Relaxed structures from a DFT study of these cases:
- Mg on In's site with added H near the interface of amorphous HfO2 on amorphous In3GaZn2O8
- Mg on In's site near the interface of amorphous HfO2 on amorphous In3GaZn2O8

They can include metastable forms and reference structures, such as a clean host or a free molecule. Learned potentials proposed many of the starting structures, and made any amorphous part.

A periodic cell (Ga10Hf40In29MgO160Zn20, net moment 1 μB), relaxed in r2SCAN:
260
Lattice="11 0 0 0 11 0 0 0 26.6804" pbc="T T T"
O 4.342 5.739 0.333
In 1.717 9.241 0.251
O 5.052 0.018 0.506
Ga 0.832 4.083 0.745
O 3.466 8.256 0.723
O 10.502 5.396 0.926
In 9.618 1.836 0.961
Zn 5.064 1.881 1.074
O 0.394 7.79 1.131
O 7 5.298 1.432
Zn 6.893 7.382 1.414
O 7.396 9.659 1.472
O 8.839 7.34 1.575
In 9.582 9.394 1.794
In 1.88 0.961 1.928
O 0.569 2.61 1.915
In 4.862 9.504 1.94
O 0.667 10.233 1.869
O 1.935 5.054 1.983
In 3.651 6.508 2.116
Zn 7.201 0.433 2.253
O 3.556 2.172 2.39
Zn 5.912 4.117 2.449
In 8.873 5.269 2.356
Ga 0.721 6.453 2.406
O 9.204 0.411 2.495
O 6.408 2.275 2.528
O 9.12 3.2 2.78
O 5.384 7.609 2.76
O 3.112 10.42 2.883
Zn 3.014 3.798 3.289
O 2.099 7.352 3.29
O 4.593 5.016 3.468
O 5.769 10.713 3.525
In 1.496 9.27 3.639
O 10.499 5.927 3.677
Zn 4.225 0.863 3.791
O 10.231 9.09 3.884
Zn 7.723 2.438 4.002
In 10.968 3.384 3.99
O 0.633 1.286 4.271
O 7.886 5.623 4.26
In 9.909 0.118 4.537
In 5.786 6.574 4.658
In 9.246 7.376 4.707
O 1.839 3.94 4.783
O 7.292 8.107 4.883
O 7.978 0.697 4.992
In 6.618 9.951 5.304
O 3.461 1.373 5.435
O 3.828 6.906 5.611
O 7.03 3.109 5.721
O 9.773 3.659 5.655
O 1.823 9.388 5.675
Ga 8.08 4.661 5.89
In 1.504 1.167 6.203
In 2.599 5.266 6.197
O 4.705 9.722 6.282
O 6.331 5.547 6.391
Ga 3.31 8.483 6.385
O 10.64 0.021 6.541
O 9.957 7.919 6.585
Ga 4.224 0.435 6.828
Zn 5.487 3.63 6.91
In 7.568 1.429 7.016
Zn 0.376 9.167 6.996
O 7.347 10.353 7.232
O 5.501 1.581 7.429
O 3.809 4.282 7.516
O 8.849 5.323 7.48
O 0.997 5.512 7.459
In 10.565 3.964 7.681
O 2.704 0.319 7.845
O 0.832 2.245 7.93
Ga 9.236 7.036 7.988
O 9.044 2.335 8.103
O 2.66 8.132 8.067
Zn 6.347 6.116 8.199
In 10.297 0.613 8.556
O 6.312 4.122 8.822
O 7.614 7.548 8.766
Zn 1.579 6.667 8.932
O 0.426 9.745 8.914
In 6.93 9.601 9.089
Zn 5.331 1.267 9.426
Zn 2.114 1.966 9.374
O 10.552 7.087 9.382
In 2.612 9.816 9.393
In 4.3 4.516 9.585
O 7.2 1.266 9.709
O 8.93 10.094 9.692
O 4.842 10.309 9.662
In 7.986 3.391 9.778
O 10.023 4.258 9.815
O 5.238 6.528 9.786
O 3.96 2.468 9.89
Ga 10.276 8.876 10.202
O 2.666 5.692 10.268
O 10.383 1.184 10.528
O 2.334 0.407 10.731
O 2.053 8.189 10.749
Ga 9.78 5.91 10.81
In 6.919 7.035 11.049
Mg 3.817 7.21 11.051
In 8.436 0.604 11.242
O 1.627 2.942 11.176
O 7.983 5.263 11.191
O 6.601 9.091 11.164
O 9.083 7.672 11.296
In 10.598 3.016 11.633
Ga 5.108 10.104 11.623
Zn 0.74 0.33 11.783
O 8.489 2.704 11.795
In 3.551 1.904 11.938
O 10.878 9.546 11.924
O 4.04 4.044 12.103
In 2.035 4.793 12.072
O 3.608 9.027 12.078
O 5.436 0.865 12.236
O 10.879 5.27 12.172
O 5.275 6.747 12.521
In 1.441 8.344 12.813
Zn 8.085 4.246 12.939
O 8.125 10.675 13.036
O 10.841 1.426 13.137
In 9.143 8.769 13.099
Ga 4.979 5.085 13.254
O 2.284 6.464 13.419
O 2.641 0.968 13.583
O 5.279 9.838 13.733
O 6.41 4.097 13.784
O 1.204 3.872 13.921
O 10.72 7.562 13.88
O 7.709 7.628 14.005
Zn 5.843 7.978 13.984
Hf 6.386 0.425 14.242
Zn 3.411 10.324 14.339
O 9.282 4.621 14.396
Hf 0.092 5.635 14.378
Zn 9.791 0.69 14.677
Hf 1.198 1.999 14.682
O 2.248 8.749 14.753
O 4.331 5.282 15
O 5.217 1.93 15.087
O 8.095 0.414 15.402
Hf 3.128 6.943 15.397
O 0.489 10.916 15.377
Zn 8.323 6.711 15.54
O 10.435 2.398 15.658
O 4.895 7.957 15.684
Hf 5.843 3.896 15.762
O 1.531 5.817 15.943
O 2.466 2.381 16.222
O 10.045 5.978 16.247
O 5.87 10.777 16.198
O 3.128 10.727 16.294
O 7.518 2.804 16.353
Hf 9.293 3.877 16.399
O 6.972 5.456 16.36
Hf 1.381 9.729 16.666
Hf 4.347 1.218 16.845
O 7.657 7.951 17.022
Hf 5.819 8.932 17.197
Hf 7.799 0.923 17.325
O 4.684 3.406 17.336
O 2.52 7.809 17.332
O 10.817 8.298 17.383
O 0.123 4.095 17.605
Hf 0.645 6.426 17.697
O 9.49 10.686 17.657
Hf 2.007 3.318 17.907
O 8.634 4.646 18.195
O 5.952 1.281 18.32
O 9.234 2.067 18.274
Hf 7.09 6.018 18.332
Hf 9.046 8.812 18.325
O 5.321 7.389 18.431
O 4.498 9.896 18.53
O 7.234 10.025 18.525
O 1.301 10.671 18.477
O 3.364 1.893 18.673
O 2.185 5.161 18.754
O 0.894 2.132 19.129
Hf 10.488 0.557 19.235
O 5.989 4.819 19.335
Hf 5.24 3.005 19.436
Hf 10.037 3.67 19.435
Hf 3.598 8.141 19.353
O 10.675 5.863 19.516
O 8.351 7.19 19.479
O 1.473 7.706 19.748
O 10.012 9.483 19.998
Hf 5.91 10.703 20.037
Hf 2.506 0.667 20.078
O 6.824 2.442 20.509
O 4.519 1.038 20.724
O 9.824 1.933 20.718
O 8.703 4.506 20.729
Hf 1.522 5.768 20.656
O 3.621 6.588 20.665
O 2.724 9.694 20.728
O 5.103 9.048 20.925
O 0.645 0.177 21.009
O 0.475 3.988 21.049
O 4.286 3.695 21.136
Hf 9.289 6.35 21.139
Hf 0.704 9.07 21.192
O 7.346 10.676 21.386
O 2.301 1.925 21.708
O 0.093 6.976 21.896
Hf 7.485 3.483 21.997
Hf 0.319 2.139 22.078
O 8.025 7.618 22.089
Hf 4.396 5.494 22.213
O 6.409 5.205 22.384
O 2.258 5.632 22.548
Hf 4.146 2.15 22.642
Hf 3.908 9.131 22.581
Hf 8.205 9.532 22.663
O 1.961 8.558 22.823
O 10.219 9.405 22.799
O 4.189 0.03 23.11
O 8.854 5.37 23.085
O 6.184 2.361 23.258
O 8.889 2.612 23.284
O 4.8 7.365 23.281
O 4.034 4.054 23.625
O 0.604 0.67 23.725
O 0.43 3.249 23.814
Hf 7.254 6.591 23.8
Hf 1.343 6.866 23.828
O 7.268 8.651 24.265
O 8.608 10.922 24.26
Hf 9.721 4.205 24.542
O 3.208 1.839 24.553
Hf 7.517 1.711 24.683
Hf 10.502 10.253 24.691
O 6.128 0.189 24.919
O 10.927 5.906 24.915
O 3.736 9.197 24.859
O 5.755 5.791 25.001
O 2.796 6.301 25.06
Hf 4.12 0.12 25.249
O 0.573 8.502 25.239
Hf 1.166 1.901 25.262
O 8.047 3.51 25.501
O 8.395 6.271 25.496
Hf 3.861 4.311 25.596
Hf 4.479 7.378 25.587
Hf 7.275 9.892 26.07
O 10.829 0.583 26.197
O 10.598 3.134 26.203
O 9.282 9.153 26.222
O 5.302 3.146 26.344
O 2.173 3.502 26.292
Zn 6.764 4.693 26.304
Hf 10.021 7.113 26.359
O 2.371 0.304 26.491
O 6.031 8.293 26.558
O 7.917 0.966 26.653

A periodic cell (Ga10Hf40In29MgO160Zn20, charge +1), relaxed in r2SCAN:
260
Lattice="11 0 0 0 11 0 0 0 26.6804" pbc="T T T"
O 4.343 5.746 0.337
In 1.714 9.249 0.252
O 5.045 0.032 0.516
Ga 0.837 4.089 0.749
O 3.463 8.263 0.725
O 10.506 5.402 0.931
In 9.627 1.84 0.963
Zn 5.041 1.896 1.078
O 0.387 7.802 1.139
O 7.004 5.309 1.432
Zn 6.895 7.393 1.419
O 7.398 9.654 1.472
O 8.839 7.345 1.588
In 9.588 9.399 1.792
In 1.883 0.973 1.93
O 0.567 2.618 1.921
In 4.853 9.51 1.94
O 0.667 10.247 1.874
O 1.935 5.057 1.995
In 3.65 6.514 2.12
Zn 7.191 0.449 2.198
O 3.551 2.188 2.409
Zn 5.904 4.126 2.431
In 8.874 5.269 2.361
Ga 0.72 6.459 2.409
O 9.192 0.416 2.491
O 6.407 2.285 2.523
O 9.122 3.205 2.805
O 5.385 7.618 2.762
O 3.112 10.431 2.892
Zn 3.013 3.813 3.318
O 2.098 7.359 3.294
O 4.6 5.023 3.472
O 5.778 10.73 3.509
In 1.494 9.277 3.636
O 10.497 5.931 3.68
Zn 4.227 0.868 3.797
O 10.228 9.103 3.886
Zn 7.707 2.428 3.998
In 10.978 3.403 3.998
O 0.631 1.307 4.279
O 7.888 5.626 4.276
In 9.908 0.134 4.528
In 5.787 6.571 4.656
In 9.242 7.387 4.697
O 1.839 3.977 4.815
O 7.284 8.102 4.907
O 7.978 0.704 5.002
In 6.619 9.96 5.291
O 3.462 1.39 5.441
O 3.837 6.916 5.613
O 7.056 3.111 5.738
O 9.807 3.689 5.685
O 1.82 9.403 5.674
Ga 8.106 4.661 5.896
In 1.505 1.164 6.205
In 2.613 5.293 6.231
O 4.703 9.743 6.261
O 6.316 5.526 6.402
Ga 3.313 8.501 6.37
O 10.633 0.03 6.539
O 9.958 7.911 6.58
Ga 4.223 0.447 6.831
Zn 5.505 3.629 6.9
In 7.582 1.419 7.03
Zn 0.365 9.174 6.983
O 7.333 10.352 7.233
O 5.505 1.599 7.426
O 3.835 4.277 7.521
O 8.844 5.324 7.496
O 1.046 5.544 7.555
In 10.579 3.977 7.709
O 2.708 0.315 7.854
O 0.839 2.253 7.933
Ga 9.213 7.047 7.98
O 9.053 2.337 8.117
O 2.682 8.13 8.054
Zn 6.336 6.116 8.207
In 10.31 0.612 8.56
O 6.319 4.117 8.823
O 7.592 7.549 8.763
O 0.432 9.744 8.902
Zn 1.563 6.727 9.03
In 6.929 9.604 9.095
Zn 5.335 1.247 9.426
Zn 2.127 1.94 9.364
O 10.518 7.083 9.373
In 2.619 9.783 9.405
In 4.32 4.493 9.598
O 7.204 1.252 9.699
O 8.937 10.087 9.694
O 4.847 10.3 9.656
In 7.989 3.39 9.78
O 10.026 4.258 9.823
O 5.23 6.51 9.802
O 3.967 2.448 9.89
Ga 10.294 8.873 10.197
O 2.663 5.633 10.27
O 10.386 1.178 10.536
O 1.945 8.01 10.608
O 2.33 0.388 10.717
Ga 9.775 5.911 10.82
In 6.917 7.038 11.062
Mg 3.798 7.206 11.062
In 8.434 0.591 11.242
O 1.633 2.913 11.189
O 7.982 5.264 11.198
O 6.601 9.093 11.174
O 9.09 7.674 11.299
In 10.596 3.017 11.631
Ga 5.084 10.073 11.635
Zn 0.75 0.338 11.788
O 8.483 2.696 11.79
In 3.563 1.89 11.934
O 10.921 9.538 11.912
O 3.55 9.042 11.998
O 4.057 4.036 12.092
In 2.041 4.761 12.095
O 5.44 0.845 12.235
O 10.882 5.253 12.171
O 5.276 6.754 12.527
In 1.48 8.319 12.754
Zn 8.078 4.234 12.94
O 10.831 1.427 13.136
In 9.174 8.76 13.102
O 8.168 10.675 13.054
Ga 4.978 5.088 13.255
O 2.327 6.458 13.386
O 2.63 0.953 13.565
O 5.273 9.829 13.735
O 6.407 4.098 13.79
O 1.2 3.859 13.931
O 10.747 7.545 13.854
O 7.721 7.63 14.003
Zn 5.855 7.975 13.99
Hf 6.377 0.425 14.246
Zn 3.398 10.301 14.318
O 9.28 4.602 14.396
Hf 0.083 5.626 14.376
Zn 9.766 0.678 14.644
Hf 1.2 1.974 14.684
O 2.24 8.738 14.73
O 4.324 5.276 14.999
O 5.213 1.927 15.086
O 8.081 0.429 15.409
Hf 3.127 6.947 15.388
O 0.476 10.92 15.369
Zn 8.315 6.715 15.544
O 10.413 2.386 15.639
O 4.897 7.95 15.683
Hf 5.83 3.899 15.768
O 1.523 5.828 15.927
O 2.457 2.369 16.219
O 10.033 5.974 16.243
O 5.855 10.768 16.185
O 3.118 10.722 16.273
O 7.506 2.811 16.367
Hf 9.283 3.876 16.405
O 6.969 5.456 16.362
Hf 1.375 9.724 16.662
Hf 4.338 1.207 16.843
O 7.652 7.952 17.022
Hf 5.814 8.931 17.196
Hf 7.797 0.93 17.333
O 4.659 3.405 17.335
O 2.51 7.814 17.319
O 10.811 8.299 17.375
O 0.128 4.088 17.587
Hf 0.65 6.431 17.692
O 9.486 10.693 17.66
Hf 2.018 3.32 17.904
O 8.638 4.656 18.2
O 5.948 1.278 18.314
O 9.244 2.081 18.258
Hf 7.08 6.033 18.33
Hf 9.044 8.817 18.326
O 5.32 7.388 18.433
O 4.492 9.898 18.521
O 7.229 10.026 18.519
O 1.3 10.672 18.467
O 3.362 1.882 18.668
O 2.182 5.166 18.745
O 0.899 2.137 19.126
Hf 10.493 0.56 19.232
O 5.997 4.807 19.32
Hf 5.234 2.996 19.437
Hf 10.054 3.674 19.437
Hf 3.596 8.144 19.361
O 10.677 5.861 19.507
O 8.35 7.192 19.478
O 1.474 7.707 19.742
O 10.014 9.485 19.994
Hf 5.906 10.697 20.036
Hf 2.506 0.667 20.082
O 6.827 2.445 20.503
O 4.522 1.041 20.722
O 9.828 1.937 20.711
O 8.709 4.503 20.726
Hf 1.525 5.771 20.655
O 3.621 6.583 20.66
O 2.721 9.695 20.727
O 5.094 9.043 20.918
O 0.645 0.178 21.006
O 0.482 3.989 21.047
O 4.288 3.697 21.134
Hf 9.289 6.35 21.138
Hf 0.701 9.07 21.193
O 7.343 10.673 21.382
O 2.302 1.925 21.709
O 0.093 6.977 21.889
Hf 7.489 3.485 21.996
Hf 0.321 2.138 22.08
O 8.027 7.619 22.089
Hf 4.395 5.495 22.217
O 6.409 5.206 22.381
O 2.258 5.635 22.548
Hf 4.147 2.152 22.646
Hf 3.905 9.133 22.586
Hf 8.205 9.534 22.662
O 1.96 8.56 22.823
O 10.218 9.408 22.798
O 4.192 0.033 23.111
O 8.853 5.368 23.084
O 6.188 2.361 23.257
O 8.89 2.612 23.285
O 4.799 7.368 23.279
O 4.035 4.055 23.626
O 0.605 0.672 23.724
O 0.432 3.251 23.814
Hf 7.254 6.591 23.798
Hf 1.344 6.867 23.83
O 7.266 8.652 24.263
O 8.606 10.921 24.266
Hf 9.723 4.205 24.542
O 3.21 1.841 24.555
Hf 7.517 1.713 24.686
Hf 10.504 10.255 24.691
O 6.128 0.192 24.926
O 10.926 5.908 24.915
O 3.736 9.201 24.86
O 5.754 5.795 25.001
O 2.797 6.303 25.061
O 0.574 8.503 25.241
Hf 4.12 0.123 25.253
Hf 1.168 1.905 25.263
O 8.051 3.509 25.506
O 8.395 6.274 25.497
Hf 3.862 4.317 25.598
Hf 4.479 7.382 25.589
Hf 7.28 9.887 26.06
O 10.828 0.586 26.196
O 10.602 3.139 26.206
O 9.284 9.153 26.223
O 2.176 3.503 26.297
Zn 6.771 4.702 26.302
O 5.304 3.157 26.351
Hf 10.023 7.113 26.36
O 2.371 0.31 26.495
O 6.032 8.3 26.56
O 7.914 0.964 26.668

A periodic cell (Ga10Hf40In29MgO160Zn20, charge +1), relaxed in r2SCAN:
260
Lattice="11 0 0 0 11 0 0 0 26.6804" pbc="T T T"
O 4.352 5.718 0.341
In 1.728 9.24 0.252
O 5.066 0.002 0.504
Ga 0.848 4.081 0.735
O 3.473 8.245 0.736
In 9.63 1.836 0.946
O 10.526 5.399 0.926
Zn 5.085 1.876 1.039
O 0.402 7.794 1.134
O 6.998 5.298 1.444
Zn 6.914 7.391 1.415
O 7.422 9.641 1.473
O 8.86 7.339 1.59
In 9.617 9.393 1.795
In 1.89 0.955 1.949
O 0.582 2.614 1.907
In 4.876 9.497 1.944
O 0.708 10.217 1.899
O 1.945 5.036 2.001
In 3.669 6.497 2.119
Zn 7.231 0.43 2.219
In 8.885 5.276 2.339
O 3.571 2.175 2.352
Ga 0.737 6.452 2.397
O 9.238 0.409 2.483
O 6.394 2.268 2.523
Zn 5.91 4.117 2.463
O 9.13 3.208 2.755
O 5.402 7.605 2.769
O 3.149 10.424 2.914
Zn 3.024 3.778 3.278
O 2.121 7.326 3.306
O 4.591 5.014 3.498
O 5.818 10.709 3.516
Zn 4.302 0.897 3.739
O 10.531 5.905 3.678
In 1.558 9.253 3.675
In 10.979 3.42 3.947
O 10.28 9.098 3.899
Zn 7.744 2.429 3.956
O 0.679 1.31 4.239
O 7.921 5.656 4.242
In 9.974 0.133 4.526
In 5.821 6.594 4.651
In 9.289 7.387 4.703
O 1.87 3.849 4.82
O 7.331 8.111 4.919
O 8.043 0.714 4.96
In 6.674 9.97 5.291
O 3.553 1.435 5.383
O 9.813 3.689 5.639
O 7.076 3.125 5.668
O 3.885 6.925 5.667
O 1.882 9.301 5.724
Ga 8.118 4.673 5.847
In 1.584 1.375 6.146
In 2.651 5.269 6.127
O 4.766 9.751 6.317
O 6.357 5.526 6.36
O 10.748 0.102 6.541
Ga 3.386 8.492 6.467
O 9.999 7.977 6.581
Ga 4.298 0.493 6.777
Zn 5.517 3.652 6.879
In 7.651 1.478 6.961
Zn 0.402 9.246 6.985
O 7.455 10.402 7.19
O 5.579 1.634 7.384
O 1.022 5.564 7.356
O 3.817 4.293 7.505
O 8.866 5.377 7.451
In 10.585 4.022 7.653
O 2.758 0.446 7.765
O 0.888 2.347 7.913
Ga 9.281 7.084 7.969
O 9.107 2.375 8.083
Zn 6.475 6.093 8.156
O 2.82 8.178 8.224
In 10.389 0.675 8.546
O 6.355 4.107 8.798
Zn 1.594 6.681 8.798
O 7.665 7.594 8.754
O 0.55 9.747 8.95
In 7.006 9.688 9.04
In 2.741 10.016 9.292
Zn 5.428 1.451 9.381
Zn 2.135 2.114 9.373
O 10.611 7.124 9.374
In 4.316 4.583 9.547
O 4.997 10.503 9.56
O 7.285 1.317 9.717
O 5.327 6.49 9.708
O 9.011 10.151 9.666
In 8.05 3.422 9.762
O 10.077 4.305 9.8
O 3.994 2.559 9.897
Ga 10.299 8.903 10.174
O 2.637 5.91 10.283
O 10.462 1.232 10.52
O 2.346 0.531 10.678
Ga 9.812 5.931 10.796
Mg 3.991 7.186 10.929
In 6.975 7.067 10.99
O 3.662 9.147 11.121
O 6.655 9.127 11.103
In 8.523 0.666 11.247
O 1.659 3.067 11.162
O 8.016 5.292 11.176
O 9.111 7.707 11.271
Ga 5.23 10.233 11.531
In 10.652 3.053 11.689
Zn 0.795 0.338 11.786
O 8.555 2.754 11.79
In 3.548 1.983 11.944
O 10.962 9.511 11.884
O 4.006 4.151 12.089
In 2.023 4.918 12.084
O 5.457 0.971 12.225
O 10.878 5.341 12.192
O 3.024 8.381 12.199
O 5.313 6.771 12.443
Zn 8.085 4.27 12.932
O 8.09 10.697 13.004
O 10.803 1.38 13.127
In 8.995 8.78 13.072
Ga 5.012 5.136 13.236
In 1.163 8.367 13.151
O 2.589 0.943 13.533
O 5.123 9.859 13.537
O 2.039 6.445 13.606
O 6.401 4.099 13.759
O 1.118 3.824 13.89
Zn 5.731 8.025 13.934
O 7.59 7.644 14.006
O 10.47 7.562 14.027
Hf 6.308 0.422 14.232
O 9.265 4.596 14.41
Hf 0.071 5.596 14.441
Zn 3.358 10.331 14.402
Zn 9.727 0.674 14.688
Hf 1.145 1.965 14.693
O 2.195 8.742 14.91
O 4.324 5.312 14.97
O 5.187 1.937 15.058
O 0.427 10.863 15.347
O 8.015 0.391 15.399
Zn 8.308 6.735 15.519
Hf 3.082 6.907 15.485
O 4.833 7.982 15.649
O 10.39 2.366 15.667
Hf 5.83 3.9 15.748
O 1.51 5.724 16.032
O 5.725 10.712 16.092
O 2.428 2.404 16.2
O 7.484 2.788 16.347
O 6.98 5.437 16.348
O 10.01 5.956 16.283
O 3.029 10.773 16.315
Hf 9.248 3.87 16.425
Hf 1.302 9.724 16.709
Hf 4.301 1.231 16.828
O 7.63 7.938 17.018
Hf 5.785 8.914 17.181
Hf 7.787 0.927 17.335
O 4.667 3.402 17.309
O 2.49 7.772 17.381
O 10.785 8.28 17.403
O 0.068 4.065 17.629
Hf 0.602 6.403 17.749
O 9.483 10.678 17.655
Hf 1.955 3.312 17.908
O 8.593 4.623 18.218
O 5.918 1.264 18.274
O 9.194 2.053 18.291
Hf 7.068 6.01 18.328
Hf 9.009 8.807 18.332
O 5.283 7.363 18.395
O 4.476 9.871 18.513
O 7.201 10.033 18.479
O 1.264 10.664 18.506
O 3.331 1.891 18.657
O 2.146 5.129 18.785
O 0.862 2.117 19.142
Hf 10.452 0.543 19.263
O 5.956 4.812 19.323
Hf 5.216 2.996 19.423
Hf 3.57 8.12 19.359
Hf 10.004 3.656 19.464
O 10.641 5.841 19.541
O 8.324 7.181 19.48
O 1.441 7.683 19.762
O 9.981 9.475 20.004
Hf 5.877 10.684 20.023
Hf 2.479 0.662 20.08
O 6.803 2.423 20.482
O 4.498 1.023 20.705
O 9.792 1.921 20.737
O 8.676 4.503 20.748
Hf 1.499 5.75 20.686
O 3.602 6.57 20.666
O 2.7 9.684 20.722
O 5.079 9.029 20.91
O 0.622 0.166 21.024
O 4.283 3.679 21.134
O 0.448 3.973 21.069
Hf 9.264 6.347 21.161
Hf 0.683 9.057 21.203
O 7.327 10.651 21.357
O 2.285 1.916 21.708
O 0.075 6.965 21.911
Hf 7.455 3.456 21.986
Hf 0.303 2.123 22.091
O 8 7.623 22.091
Hf 4.393 5.482 22.213
O 6.404 5.192 22.387
Hf 4.133 2.136 22.639
O 2.252 5.622 22.564
Hf 3.895 9.116 22.579
Hf 8.187 9.537 22.666
O 1.949 8.55 22.823
O 10.2 9.398 22.805
O 4.186 0.014 23.104
O 8.852 5.388 23.102
O 6.17 2.342 23.253
O 8.868 2.616 23.286
O 4.793 7.355 23.278
O 4.028 4.041 23.619
O 0.599 0.66 23.732
O 0.426 3.235 23.818
Hf 7.247 6.59 23.806
Hf 1.342 6.86 23.844
O 7.258 8.651 24.271
O 8.6 10.929 24.266
O 3.205 1.823 24.547
Hf 9.72 4.196 24.537
Hf 7.5 1.716 24.697
Hf 10.493 10.246 24.696
O 6.125 0.183 24.92
O 10.921 5.899 24.918
O 3.728 9.184 24.862
O 5.748 5.782 25.002
O 2.795 6.294 25.074
Hf 4.119 0.106 25.246
O 0.574 8.495 25.244
Hf 1.172 1.889 25.268
O 8.059 3.508 25.519
O 8.383 6.282 25.515
Hf 3.877 4.301 25.59
Hf 4.478 7.37 25.594
Hf 7.274 9.885 26.073
O 10.834 0.57 26.207
O 10.608 3.131 26.201
O 9.284 9.15 26.222
O 5.33 3.124 26.301
O 2.186 3.495 26.286
Zn 6.777 4.703 26.31
Hf 10.025 7.113 26.357
O 2.38 0.299 26.498
O 6.03 8.288 26.567
O 7.907 0.963 26.669
